Relaxed structures from a DFT study of these cases:
- an O vacancy with 2 N in place of 2 O beside it near the interface of amorphous Al2O3 on bixbyite In2O3(001)
- an O vacancy near the interface of amorphous Al2O3 on bixbyite In2O3(001)

They can include metastable forms and reference structures, such as a clean host or a free molecule. Learned potentials proposed many of the starting structures, and made any amorphous part.

A periodic cell (Al44In48N2O135, charge +2), relaxed in r2SCAN:
229
Lattice="10.1571 0 0 0 10.1571 0 0 0 26.5713" pbc="T T T"
O 6.538 4.077 0.12
O 2.025 4.535 0.323
O 3.926 9.521 0.335
In 2.729 7.819 0.958
In 7.929 2.739 1.122
In 0.127 4.994 1.1
In 0.261 9.881 1.072
In 5.342 0.607 1.244
In 7.647 7.791 1.155
In 2.754 2.791 1.263
In 5.396 5.462 1.27
O 9.356 1.277 2.107
O 1.245 6.468 2.14
O 6.346 9.125 2.148
O 4.255 4.053 2.246
O 4.048 6.818 2.341
O 1.76 9.196 2.417
O 8.785 4.161 2.495
O 6.839 6.364 2.54
O 9.116 8.696 2.476
O 3.711 1.347 2.563
O 6.551 1.77 2.632
O 1.415 3.644 2.709
In 7.857 0.144 3.328
In 2.701 5.259 3.31
In 0.51 7.773 3.645
In 10.015 2.683 3.696
In 5.555 7.774 3.674
In 4.959 2.683 3.772
In 2.707 0.154 4
In 7.816 5.223 4.071
O 1.378 1.687 4.845
O 9.138 6.808 4.799
O 4.037 8.722 4.781
O 8.767 1.267 4.893
O 6.478 3.664 4.866
O 3.688 4.133 4.922
O 1.761 6.348 4.882
O 6.82 9.203 4.878
O 1.284 9.098 5.219
O 4.153 1.329 5.304
O 9.224 4.016 5.282
O 6.339 6.431 5.251
In 0.173 0.469 6.219
In 2.717 2.69 6.217
In 5.244 4.881 6.248
In 0.188 5.572 6.201
In 2.7 7.76 6.208
In 7.78 7.771 6.202
In 5.259 9.948 6.231
In 7.801 2.672 6.255
O 1.287 4.025 7.205
O 4.117 6.413 7.208
O 9.201 9.103 7.19
O 6.355 1.327 7.301
O 8.749 6.332 7.533
O 1.748 1.252 7.587
O 6.791 4.072 7.597
O 3.672 9.174 7.57
O 9.121 1.683 7.675
O 4.038 3.627 7.705
O 1.367 6.794 7.652
O 6.44 8.724 7.661
In 7.765 0.138 8.447
In 2.698 5.211 8.413
In 0.537 2.662 8.732
In 4.879 7.751 8.747
In 9.97 7.76 8.721
In 5.561 2.658 8.822
In 2.714 0.14 9.102
In 7.782 5.208 9.054
O 9.132 3.621 9.812
O 6.4 6.729 9.819
O 1.345 8.736 9.883
O 8.739 9.189 9.943
O 4.049 1.674 9.991
O 1.754 4.078 9.988
O 3.641 6.319 9.979
O 6.775 1.21 10.186
O 9.191 6.406 10.28
O 1.27 1.33 10.365
O 6.381 3.971 10.366
O 4.111 9.103 10.358
In 0.15 4.85 11.206
In 7.721 7.729 11.191
In 2.694 2.637 11.347
In 7.862 2.67 11.254
In 5.212 5.492 11.261
In 2.677 7.79 11.27
In 0.169 9.948 11.284
In 5.148 0.447 11.467
O 1.218 6.395 12.231
O 4.129 3.954 12.335
O 6.338 9.049 12.273
O 9.175 1.317 12.366
O 8.762 4.124 12.524
O 6.769 6.316 12.542
O 9.15 8.638 12.571
O 3.981 6.808 12.667
O 1.683 9.117 12.733
O 3.593 1.249 12.844
O 1.334 3.594 12.751
O 6.498 1.509 13.339
In 2.662 5.257 13.272
In 7.882 10.061 13.434
In 0.409 7.635 13.784
In 5.517 7.597 13.821
In 9.971 2.7 13.889
In 7.784 5.219 14.049
In 4.306 2.689 14.315
In 2.551 0.01 14.354
O 8.767 6.981 14.75
N 6.044 1.607 14.808
O 4.272 9.079 14.796
O 3.449 4.41 14.967
O 6.841 8.934 15.014
O 0.953 1.289 15.058
O 6.011 5.829 15.08
O 1.569 6.306 15.146
O 8.655 0.744 15.285
N 8.609 3.631 15.302
O 0.948 8.802 15.554
Al 7.619 2.12 15.736
Al 5.479 10.024 15.653
O 3.343 1.512 15.885
Al 7.988 7.977 15.98
Al 2.332 4.987 16.126
Al 10.091 0.066 16.156
O 1.042 3.787 16.242
Al 1.795 2.108 16.609
Al 9.529 4.505 16.728
Al 6.054 5.341 16.743
Al 1.16 7.243 16.698
O 9.006 8.957 17.086
O 4.901 4.16 17.212
O 9.741 6.288 17.183
O 6.894 7.228 17.169
O 7.203 2.014 17.444
O 5.688 9.823 17.372
O 0.685 0.977 17.546
O 7.628 4.798 17.466
O 2.427 6.044 17.51
O 1.287 8.349 18.147
O 2.39 2.919 18.243
O 9.59 3.681 18.367
Al 7.967 6.303 18.394
Al 4.167 3.256 18.5
Al 5.876 8.189 18.535
Al 6.406 0.801 18.585
Al 7.856 3.223 18.591
Al 9.75 8.416 18.634
O 4.145 7.883 18.699
Al 2.931 5.994 19.232
Al 0.848 0.767 19.329
O 4.911 1.759 19.268
Al 0.999 3.605 19.254
O 6.444 6.587 19.35
Al 2.685 8.655 19.258
O 6.808 9.429 19.511
O 8.995 7.129 19.594
O 2.519 0.215 19.696
O 6.75 3.947 19.712
O 4.032 4.592 19.678
O 9.707 9.759 19.738
O 7.658 1.58 19.865
O 1.526 5.059 20.018
O 0.428 2.226 20.248
O 2.315 7.318 20.345
Al 6.054 5.45 20.657
Al 8.136 9.973 20.707
Al 4.003 1.017 20.758
Al 6.535 2.637 20.952
O 4.56 6.255 21.382
Al 8.613 6.907 21.384
O 3.216 2.498 21.527
Al 3.872 4.299 21.491
O 5.655 1.234 21.697
Al 9.402 2.353 21.66
Al 1.671 6.214 21.652
O 5.556 3.967 21.83
O 7.431 5.709 21.765
O 7.846 8.482 21.827
O 3.813 9.53 21.758
O 7.862 3.034 22.048
O 9.125 0.638 22.052
O 10.095 6.228 22.091
Al 4.065 7.724 22.212
O 2.491 4.732 22.481
O 0.229 3.47 22.576
Al 1.915 2.912 22.797
O 1.517 1.013 22.893
O 2.459 7.385 22.872
Al 7.028 4.286 23.113
Al 2.975 0.038 23.176
Al 0.03 0.13 23.399
Al 6.951 8.374 23.415
Al 5.779 1.235 23.474
Al 10.021 5.025 23.462
O 5.241 7.831 23.574
O 0.152 8.625 23.946
O 6.945 10.095 24.016
O 4.147 0.988 24.086
O 6.242 2.776 24.152
O 8.496 4.713 24.208
O 6.191 5.455 24.17
O 8.003 7.43 24.443
O 1.778 3.214 24.588
O 0.958 5.904 24.588
Al 1.819 7.756 24.554
O 2.545 9.41 24.643
O 9.557 1.125 24.781
Al 4.895 6.424 24.901
Al 2.4 4.932 25.243
O 4.171 4.634 25.271
Al 7.54 5.846 25.289
Al 7.989 0.432 25.393
Al 9.495 7.849 25.409
O 3.192 6.855 25.489
Al 0.556 2.32 25.565
Al 5.333 3.316 25.571
Al 3.289 0.526 25.736
O 6.082 6.777 26.309
O 0.933 8.133 26.32
O 8.661 9.216 26.32
O 4.283 2.053 26.427
O 1.657 1.224 26.525
O 6.995 1.24 26.529
O 9.662 3.275 26.559
O 8.852 6.398 26.552

A periodic cell (Al44In48N2O135, charge +3, net moment 1 μB), relaxed in r2SCAN:
229
Lattice="10.1571 0 0 0 10.1571 0 0 0 26.5713" pbc="T T T"
O 1.617 1.068 0.003
O 9.67 3.25 0.004
O 6.725 4.147 0.064
O 2.143 4.574 0.185
O 3.903 9.355 0.332
In 0.195 4.968 1.029
In 2.634 7.743 1.002
In 0.223 9.819 1.096
In 7.963 2.741 1.197
In 2.767 2.787 1.203
In 5.306 5.421 1.16
In 7.639 7.726 1.19
In 5.252 0.501 1.328
O 9.322 1.247 2.091
O 1.216 6.429 2.138
O 6.34 9.084 2.148
O 4.276 3.99 2.21
O 4.007 6.757 2.313
O 1.724 9.149 2.435
O 8.828 4.175 2.502
O 6.766 6.298 2.5
O 9.096 8.655 2.485
O 3.665 1.314 2.568
O 6.528 1.73 2.601
O 1.411 3.635 2.607
In 2.695 5.224 3.318
In 7.845 0.12 3.352
In 10.025 2.697 3.694
In 0.491 7.745 3.679
In 5.523 7.724 3.669
In 4.941 2.659 3.777
In 2.67 0.142 4.018
In 7.797 5.219 4.055
O 1.366 1.708 4.834
O 6.461 3.664 4.839
O 9.11 6.801 4.813
O 4.014 8.701 4.754
O 8.768 1.274 4.872
O 3.672 4.123 4.902
O 1.742 6.336 4.875
O 6.797 9.177 4.858
O 6.329 6.423 5.238
O 1.259 9.103 5.226
O 4.112 1.323 5.292
O 9.218 4.023 5.269
In 0.159 0.49 6.23
In 2.697 2.696 6.235
In 7.79 2.687 6.236
In 5.23 4.889 6.244
In 0.163 5.572 6.225
In 2.682 7.76 6.216
In 7.759 7.769 6.214
In 5.24 9.948 6.21
O 6.347 1.347 7.197
O 1.268 4.035 7.218
O 4.108 6.426 7.212
O 9.184 9.115 7.186
O 3.65 9.191 7.545
O 1.714 1.277 7.585
O 6.802 4.11 7.584
O 8.73 6.345 7.573
O 1.341 6.805 7.649
O 6.418 8.731 7.64
O 9.111 1.725 7.667
O 4.028 3.658 7.681
In 7.752 0.156 8.409
In 2.683 5.235 8.429
In 4.867 7.784 8.749
In 9.943 7.765 8.746
In 0.486 2.699 8.765
In 5.575 2.691 8.769
In 2.681 0.155 9.084
In 7.758 5.239 9.102
O 4.02 1.726 9.921
O 9.103 3.652 9.942
O 6.404 6.815 9.883
O 1.326 8.738 9.877
O 8.71 9.187 9.941
O 6.787 1.272 9.978
O 1.694 4.136 9.989
O 3.631 6.368 9.984
O 6.357 4.064 10.349
O 4.083 9.143 10.324
O 1.249 1.349 10.352
O 9.168 6.42 10.365
In 5.187 0.518 11.313
In 2.671 2.689 11.284
In 7.744 2.716 11.301
In 0.115 4.871 11.314
In 5.229 5.619 11.291
In 2.678 7.81 11.277
In 7.722 7.777 11.285
In 0.12 9.956 11.251
O 4.103 4.058 12.174
O 6.28 9.117 12.243
O 9.171 1.343 12.306
O 1.214 6.42 12.325
O 6.411 1.798 12.701
O 1.337 3.629 12.736
O 6.759 6.369 12.705
O 4.003 6.903 12.735
O 9.094 8.755 12.651
O 1.666 9.164 12.664
O 3.594 1.317 12.804
O 8.75 4.091 12.84
In 7.698 0.125 13.373
In 2.687 5.295 13.375
In 10.054 2.574 13.795
In 4.781 2.796 13.817
In 0.406 7.723 13.792
In 5.504 7.784 13.935
In 2.595 0.038 14.217
In 7.76 5.373 14.279
O 3.669 4.237 14.818
O 8.87 7.054 14.897
O 6.927 9.085 14.917
O 4.294 9.281 14.929
O 8.844 1.048 15.132
O 1.196 1.411 15.091
O 1.968 6.291 15.239
N 5.987 1.833 15.29
O 6.026 6.051 15.423
O 1.096 8.884 15.47
N 8.713 3.811 15.628
Al 7.708 2.174 15.9
Al 8.028 8.241 15.924
Al 4.951 0.37 16.023
Al 0.103 0.195 16.082
Al 3.006 4.96 16.281
O 3.504 1.323 16.396
O 1.515 3.839 16.366
Al 1.512 7.258 16.696
Al 1.993 2.118 16.768
Al 10.103 4.501 16.759
O 9.12 9.22 16.951
Al 5.909 5.468 17.099
O 10.08 6.26 17.123
O 4.599 4.227 17.202
O 7.299 7.51 17.354
O 5.816 9.934 17.419
O 7.607 4.897 17.512
O 0.682 1.124 17.553
O 7.479 2.051 17.629
O 2.828 6.219 17.597
Al 8.498 6.352 17.986
O 1.292 8.494 18.028
Al 5.939 8.339 18.399
O 2.375 2.902 18.538
O 9.761 3.992 18.499
Al 9.757 8.651 18.52
Al 4.139 3.257 18.617
Al 7.993 3.452 18.585
Al 6.526 0.841 18.699
O 5.614 6.36 18.671
O 4.173 8.325 18.781
Al 3.77 6.494 19.228
Al 2.574 8.811 19.217
Al 0.811 0.946 19.347
O 4.945 1.774 19.327
O 9.032 7.237 19.419
O 6.896 9.38 19.532
Al 1.113 3.708 19.561
O 6.69 3.88 19.638
O 2.431 0.325 19.741
O 9.736 9.864 19.748
O 4.125 4.595 19.785
O 7.62 1.509 20.056
O 2.247 7.335 20.119
O 0.284 2.323 20.317
Al 5.856 5.346 20.451
O 1.808 4.805 20.726
Al 8.169 10.021 20.747
Al 3.929 1.017 20.758
Al 6.458 2.632 20.947
O 4.577 6.609 20.985
Al 8.546 6.973 21.179
O 7.257 5.893 21.344
Al 1.537 6.42 21.444
O 3.071 2.426 21.534
Al 3.619 4.175 21.533
O 5.545 1.265 21.738
Al 9.329 2.405 21.765
O 5.44 4.04 21.814
O 7.922 8.528 21.822
O 3.724 9.557 21.753
O 7.78 3.141 22.038
O 9.983 6.262 21.957
O 9.087 0.684 22.136
Al 4.04 7.804 22.119
O 0.232 3.472 22.699
O 2.424 7.317 22.727
O 1.459 0.957 22.982
Al 1.915 2.818 22.99
O 2.887 4.438 23.127
Al 2.912 -0.001 23.201
Al 6.794 4.194 23.16
Al 10.124 0.095 23.448
Al 9.891 5.072 23.389
Al 7.003 8.389 23.361
Al 5.694 1.176 23.482
O 5.262 7.878 23.456
O 0.093 8.573 23.945
O 6.901 10.077 24.028
O 4.086 0.913 24.138
O 6.182 2.72 24.144
O 8.31 4.772 24.087
O 5.931 5.388 24.242
O 7.902 7.37 24.447
O 0.896 5.854 24.485
Al 1.761 7.612 24.486
O 2.555 9.245 24.613
O 9.492 1.07 24.843
O 1.77 3.002 24.751
Al 4.942 6.728 24.85
Al 2.513 4.793 24.977
O 3.221 6.663 25.246
Al 7.907 0.431 25.428
Al 7.437 5.743 25.368
Al 9.421 7.799 25.405
Al 0.515 2.194 25.646
O 4.315 4.357 25.648
Al 3.236 0.379 25.766
Al 5.576 2.98 25.786
O 6.045 6.834 26.298
O 0.906 8.023 26.289
O 8.582 9.197 26.335
O 6.862 1.417 26.422
O 4.276 1.871 26.497
O 8.814 6.354 26.533

A periodic cell (Al44In48N2O135, charge +3, net moment 1 μB), relaxed in r2SCAN:
229
Lattice="10.1571 0 0 0 10.1571 0 0 0 26.5713" pbc="T T T"
O 6.669 4.158 0.043
O 2.12 4.53 0.17
O 3.923 9.401 0.313
In 0.195 4.969 1.026
In 2.667 7.768 0.985
In 7.965 2.737 1.144
In 0.234 9.835 1.064
In 2.767 2.783 1.207
In 5.339 5.445 1.216
In 7.65 7.752 1.186
In 5.3 0.538 1.276
O 9.341 1.258 2.064
O 1.242 6.438 2.112
O 6.347 9.102 2.136
O 4.274 4.005 2.196
O 4.023 6.781 2.324
O 1.74 9.169 2.403
O 3.693 1.322 2.541
O 8.821 4.168 2.467
O 6.796 6.322 2.506
O 9.114 8.674 2.469
O 6.548 1.75 2.585
O 1.415 3.648 2.606
In 7.857 0.133 3.331
In 2.704 5.234 3.31
In 10.032 2.693 3.671
In 5.544 7.746 3.671
In 0.507 7.754 3.652
In 4.958 2.664 3.759
In 2.692 0.149 3.992
In 7.819 5.219 4.043
O 4.028 8.713 4.745
O 1.383 1.708 4.811
O 6.478 3.669 4.82
O 9.13 6.804 4.788
O 6.818 9.186 4.845
O 8.785 1.276 4.852
O 3.689 4.126 4.885
O 1.755 6.345 4.857
O 9.237 4.023 5.244
O 6.347 6.427 5.228
O 1.279 9.105 5.198
O 4.131 1.326 5.271
In 0.179 0.488 6.207
In 2.714 2.694 6.215
In 7.808 2.687 6.217
In 5.25 4.889 6.229
In 0.183 5.572 6.204
In 2.698 7.765 6.198
In 7.78 7.768 6.198
In 5.255 9.954 6.198
O 6.366 1.349 7.18
O 1.285 4.031 7.197
O 4.122 6.425 7.188
O 9.209 9.109 7.163
O 8.754 6.339 7.545
O 3.666 9.19 7.534
O 1.737 1.268 7.569
O 9.131 1.718 7.639
O 6.821 4.103 7.562
O 1.365 6.802 7.628
O 6.436 8.736 7.619
O 4.049 3.652 7.661
In 7.774 0.152 8.383
In 2.703 5.228 8.405
In 0.512 2.684 8.744
In 4.883 7.779 8.727
In 9.971 7.759 8.723
In 5.593 2.681 8.753
In 2.697 0.144 9.079
In 7.79 5.219 9.078
O 6.424 6.793 9.816
O 4.04 1.718 9.913
O 9.127 3.628 9.912
O 1.347 8.723 9.874
O 8.741 9.188 9.912
O 6.801 1.248 9.963
O 1.733 4.114 9.965
O 3.647 6.354 9.964
O 1.264 1.335 10.342
O 6.384 4.033 10.328
O 9.208 6.405 10.327
O 4.101 9.129 10.317
In 5.247 5.588 11.245
In 7.741 7.779 11.215
In 5.199 0.513 11.314
In 2.696 2.671 11.283
In 7.771 2.668 11.279
In 0.158 4.854 11.272
In 2.693 7.791 11.273
In 0.141 9.942 11.252
O 4.142 4.038 12.204
O 6.302 9.113 12.22
O 9.184 1.304 12.328
O 1.237 6.389 12.336
O 6.808 6.368 12.562
O 9.099 8.724 12.624
O 6.433 1.78 12.717
O 1.36 3.611 12.708
O 4.02 6.863 12.706
O 1.678 9.139 12.669
O 3.595 1.282 12.794
O 8.81 4.03 12.752
In 7.714 0.077 13.405
In 2.721 5.263 13.384
In 10.086 2.559 13.789
In 4.766 2.744 13.842
In 0.395 7.704 13.77
In 5.528 7.777 13.844
In 7.811 5.305 14.08
In 2.578 0.021 14.242
O 3.507 4.063 14.862
O 8.889 6.918 14.85
O 6.972 8.947 14.906
O 4.296 9.232 14.903
O 1.12 1.359 15.071
O 5.991 5.853 15.063
O 8.789 0.961 15.188
N 5.947 1.749 15.318
O 2.059 6.294 15.263
O 1.037 8.836 15.474
N 8.628 3.8 15.607
Al 7.674 2.135 15.891
Al 8.008 8.027 15.941
Al 4.88 0.305 16.049
Al 0.006 0.08 16.13
O 3.413 1.275 16.303
O 1.298 3.846 16.325
Al 2.846 4.9 16.279
Al 1.89 2.107 16.689
Al 5.989 5.391 16.712
Al 1.476 7.214 16.703
Al 9.924 4.66 16.806
O 9.044 9.01 17.012
O 4.655 4.332 17.144
O 10.039 6.41 17.198
O 6.887 7.298 17.181
O 0.642 1.057 17.534
O 7.526 4.843 17.487
O 5.62 9.864 17.523
O 7.402 2.012 17.619
O 2.619 6.019 17.697
O 1.375 8.449 18.037
O 2.43 2.919 18.38
Al 4.188 3.265 18.512
O 9.712 3.933 18.476
Al 7.745 6.325 18.466
Al 5.817 8.268 18.546
Al 9.816 8.252 18.491
Al 7.986 3.382 18.579
Al 6.501 0.794 18.697
O 4.101 7.928 18.887
Al 0.77 0.757 19.299
O 4.979 1.819 19.314
O 6.251 6.57 19.341
Al 2.584 8.707 19.311
Al 1.107 3.627 19.414
Al 3.256 6.181 19.416
O 8.915 7.053 19.545
O 6.857 9.361 19.534
O 2.471 0.273 19.702
O 6.843 3.932 19.747
O 4.247 4.582 19.681
O 9.735 9.627 19.666
O 7.666 1.465 20.036
O 0.338 2.218 20.232
O 2.069 7.342 20.298
O 1.89 4.883 20.391
Al 5.891 5.353 20.608
Al 3.919 1.034 20.743
Al 8.207 9.892 20.689
Al 6.473 2.59 20.94
O 4.296 6.312 21.206
Al 8.521 6.831 21.349
O 3.079 2.487 21.495
Al 3.667 4.25 21.467
O 5.527 1.231 21.708
Al 9.302 2.312 21.65
Al 1.603 6.231 21.675
O 3.723 9.512 21.738
O 5.423 3.962 21.812
O 7.225 5.746 21.779
O 7.878 8.435 21.824
O 10.001 6.121 22.038
O 9.133 0.584 22.055
O 7.777 3.028 22.072
Al 3.973 7.753 22.18
O 0.177 3.417 22.593
O 2.375 7.382 22.848
O 1.479 0.952 22.921
Al 1.857 2.828 22.86
O 2.595 4.658 22.857
Al 6.861 4.249 23.091
Al 2.922 10.142 23.192
Al 10.149 0.075 23.414
Al 6.972 8.359 23.376
Al 5.719 1.185 23.459
Al 9.883 4.967 23.458
O 5.228 7.845 23.478
O 0.064 8.561 23.952
O 6.915 10.065 24.001
O 4.109 0.902 24.11
O 6.19 2.73 24.117
O 8.316 4.702 24.17
O 5.919 5.375 24.234
O 7.878 7.333 24.456
O 1.762 3.067 24.626
O 0.851 5.838 24.553
Al 1.726 7.682 24.551
O 2.503 9.319 24.644
O 9.522 1.073 24.798
Al 4.902 6.686 24.884
Al 2.429 4.843 24.99
O 3.177 6.719 25.322
Al 7.934 0.428 25.392
O 4.253 4.41 25.446
Al 7.422 5.711 25.397
Al 9.396 7.778 25.402
Al 0.54 2.228 25.588
Al 3.257 0.428 25.749
Al 5.498 3.08 25.69
O 6.022 6.817 26.308
O 0.886 8.041 26.298
O 8.587 9.192 26.311
O 6.904 1.374 26.424
O 1.642 1.133 26.541
O 4.288 1.931 26.458
O 9.677 3.261 26.528
O 8.798 6.35 26.552

A periodic cell (Al44In48N2O135, charge +3, net moment 1 μB), relaxed in r2SCAN:
229
Lattice="10.1571 0 0 0 10.1571 0 0 0 26.5713" pbc="T T T"
O 6.685 4.105 0.058
O 2.099 4.524 0.159
O 3.885 9.332 0.331
In 0.169 4.943 0.998
In 2.618 7.715 0.972
In 0.197 9.779 1.066
In 7.94 2.705 1.164
In 2.74 2.763 1.179
In 5.294 5.401 1.173
In 7.609 7.708 1.171
In 5.25 0.494 1.293
O 9.317 1.224 2.077
O 1.199 6.407 2.122
O 6.327 9.079 2.137
O 4.244 3.979 2.19
O 3.991 6.754 2.314
O 1.714 9.139 2.412
O 3.665 1.314 2.546
O 8.804 4.157 2.475
O 6.748 6.294 2.496
O 9.076 8.639 2.467
O 6.517 1.727 2.592
O 1.401 3.626 2.593
In 7.845 0.126 3.326
In 2.672 5.226 3.294
In 0.496 7.757 3.647
In 4.947 2.677 3.748
In 10.011 2.703 3.661
In 5.509 7.741 3.651
In 2.661 0.165 3.983
In 7.813 5.245 4.027
O 4.023 8.751 4.737
O 1.373 1.744 4.814
O 6.462 3.703 4.815
O 9.115 6.835 4.793
O 6.798 9.217 4.844
O 8.762 1.304 4.853
O 3.684 4.165 4.876
O 1.754 6.374 4.859
O 9.235 4.063 5.245
O 6.348 6.471 5.222
O 1.259 9.14 5.204
O 4.116 1.368 5.271
In 0.173 0.544 6.199
In 7.803 2.743 6.203
In 2.713 2.751 6.2
In 5.242 4.946 6.204
In 0.176 5.625 6.197
In 2.696 7.82 6.183
In 7.772 7.825 6.188
In 5.259 10.016 6.18
O 6.355 1.426 7.191
O 1.3 4.107 7.185
O 4.138 6.505 7.18
O 9.195 9.184 7.16
O 8.767 6.427 7.545
O 3.664 9.27 7.527
O 1.733 1.346 7.563
O 9.134 1.795 7.634
O 4.054 3.736 7.649
O 6.832 4.192 7.558
O 1.369 6.878 7.628
O 6.446 8.824 7.62
In 7.772 0.252 8.379
In 2.722 5.323 8.382
In 0.519 2.778 8.719
In 5.619 2.808 8.745
In 4.882 7.891 8.711
In 9.991 7.871 8.702
In 2.722 0.259 9.065
In 7.803 5.323 9.065
O 6.448 6.928 9.811
O 4.053 1.86 9.885
O 9.158 3.749 9.876
O 1.749 4.237 9.941
O 3.651 6.5 9.948
O 1.356 8.855 9.857
O 8.779 9.342 9.914
O 6.836 1.407 9.979
O 1.293 1.466 10.336
O 9.216 6.537 10.313
O 4.127 9.271 10.329
O 6.417 4.173 10.357
In 0.2 4.994 11.231
In 5.261 5.763 11.211
In 2.688 7.934 11.25
In 7.784 7.93 11.175
In 5.215 0.709 11.286
In 2.708 2.82 11.263
In 7.839 2.806 11.282
In 0.181 10.088 11.262
O 4.126 4.253 12.112
O 6.398 9.362 12.121
O 1.262 6.538 12.311
O 9.254 1.471 12.386
O 6.73 6.643 12.596
O 9.158 8.813 12.619
O 1.393 3.758 12.702
O 8.854 4.229 12.654
O 4.008 7.055 12.723
O 1.724 9.315 12.662
O 3.699 1.525 12.769
O 6.52 1.941 12.801
In 7.825 0.196 13.408
In 2.731 5.395 13.388
In 5.466 8.181 13.641
In 4.975 3.07 13.69
In 0.458 7.815 13.789
In 10.141 2.78 13.866
In 7.869 5.498 13.9
In 2.611 0.279 14.193
O 6.229 4.655 14.73
O 3.608 4.165 14.803
O 7.002 8.961 14.793
O 4.421 9.647 14.777
O 8.925 6.938 14.891
O 1.153 1.451 15.13
O 8.867 0.737 15.234
O 2.083 6.283 15.237
O 1.2 8.861 15.456
N 6.163 2.139 15.688
N 9.12 3.533 15.685
Al 7.992 8.095 15.914
Al 8.004 1.997 16.036
Al 4.931 0.615 16.063
Al 0.108 10.143 16.174
Al 6.01 3.983 16.32
Al 3.014 4.897 16.308
O 3.426 1.39 16.433
O 1.506 3.882 16.486
Al 1.658 7.242 16.698
Al 1.879 2.115 16.829
Al 10.128 4.666 16.925
O 9.117 8.928 16.969
O 6.861 7.444 17.116
O 4.505 4.011 17.188
O 0.103 6.408 17.245
O 7.385 4.643 17.362
O 5.737 10.023 17.409
O 0.602 1.021 17.567
O 2.974 6.177 17.587
O 7.622 1.923 17.752
O 1.358 8.47 17.999
Al 7.308 6.184 18.261
Al 5.821 8.415 18.32
Al 9.777 8.003 18.394
O 2.311 2.783 18.585
Al 4.043 3.131 18.648
Al 8.048 3.419 18.61
O 9.754 3.975 18.568
Al 6.542 0.786 18.761
O 4.154 8.201 18.828
O 5.832 6.376 19.144
Al 0.669 0.631 19.33
Al 3.807 6.366 19.269
O 8.607 6.852 19.346
Al 2.546 8.697 19.265
O 4.955 1.731 19.369
O 6.841 9.292 19.466
Al 1.05 3.516 19.626
O 6.828 3.841 19.75
O 4.135 4.508 19.74
O 9.687 9.413 19.657
O 2.373 0.212 19.766
O 2.188 7.194 20.097
O 7.602 1.332 20.159
O 0.182 2.085 20.262
Al 5.819 5.223 20.61
O 1.78 4.674 20.725
Al 8.175 9.775 20.685
Al 3.865 0.934 20.784
Al 6.425 2.5 20.982
O 4.38 6.345 21.165
Al 8.401 6.738 21.196
Al 1.487 6.296 21.443
O 3.01 2.365 21.511
Al 3.557 4.145 21.515
Al 9.251 2.204 21.731
O 7.15 5.669 21.72
O 5.463 1.151 21.755
O 5.369 3.872 21.812
O 7.799 8.331 21.774
O 3.669 9.436 21.762
O 9.915 6.116 21.911
O 9.101 0.459 22.085
O 7.733 2.955 22.11
Al 3.95 7.688 22.185
O 0.169 3.335 22.631
O 2.309 7.254 22.734
O 1.436 0.869 22.981
Al 1.864 2.735 22.96
Al 6.802 4.178 23.105
O 2.82 4.375 23.115
Al 2.882 10.067 23.211
Al 9.851 4.938 23.373
Al 6.941 8.289 23.358
Al 10.115 10.141 23.444
Al 5.661 1.115 23.492
O 5.197 7.787 23.486
O 0.045 8.469 23.949
O 6.867 9.992 24.011
O 4.051 0.83 24.144
O 6.139 2.664 24.142
O 8.294 4.672 24.124
O 5.894 5.305 24.257
O 0.839 5.76 24.472
O 7.85 7.288 24.456
Al 1.693 7.544 24.488
O 2.495 9.181 24.631
O 1.714 2.94 24.723
O 9.463 0.992 24.815
Al 4.886 6.629 24.875
Al 2.452 4.73 24.95
O 3.157 6.621 25.248
Al 7.874 0.362 25.402
Al 7.408 5.658 25.376
Al 9.371 7.718 25.401
Al 0.47 2.131 25.623
O 4.273 4.361 25.619
Al 5.508 2.991 25.743
Al 3.201 0.335 25.758
O 6.004 6.784 26.303
O 0.856 7.953 26.293
O 8.553 9.134 26.318
O 6.856 1.334 26.432
O 4.247 1.855 26.474
O 8.774 6.293 26.544
O 1.585 1.023 26.561
O 9.646 3.199 26.561
